Relaxed structures: P4/nmm LaOF(101) on P-6m2 InSe(0001)

1 cell of LaOF(101) on 2 of InSe(0001), with [010] along [11-20]; the film is strained by −0.8% and −1.5% in the plane and +1.3% along its normal. The learned potential PET-MAD placed the film on the substrate, for up to three pairs of terminations. DFT then relaxed up to 6 Å on each side of the interface, with the rest of the substrate held and the rest of the film rigid, and the same atoms of each slab alone.

The strained slab of P4/nmm LaOF(101) alone (12 F, 12 La and 12 O atoms), relaxed in r2SCAN+rVV10:
36
Lattice="4.026 0 0 0 6.9732 0 0 0 32" pbc="T T F"
O 4.007 0.015 6.795
F 1.994 3.433 6.795
La 1.993 0.979 7.491
La 4.006 4.803 7.707
F 4.007 2.314 8.489
O 1.993 5.82 8.455
F 1.994 1.181 10.062
O 4.006 4.67 10.087
La 1.993 5.688 10.835
La 4.006 2.5 11.059
F 4.005 0.028 11.804
O 1.994 3.519 11.798
O 4.006 2.373 13.464
F 1.992 5.865 13.46
La 1.993 3.384 14.201
La 4.005 0.215 14.43
O 1.994 1.226 15.167
F 4.005 4.707 15.173
O 4.006 0.08 16.833
F 1.992 3.571 16.829
La 1.993 1.09 17.57
La 4.005 4.895 17.799
F 4.005 2.414 18.542
O 1.994 5.905 18.536
F 1.992 1.278 20.198
O 4.006 4.759 20.202
La 1.991 5.774 20.939
La 4.004 2.595 21.172
F 4.007 0.125 21.936
O 1.993 3.603 21.917
O 4.005 2.455 23.543
F 1.993 5.965 23.507
La 1.991 3.472 24.299
La 4.006 0.332 24.523
O 1.993 1.298 25.228
F 4.007 4.834 25.213
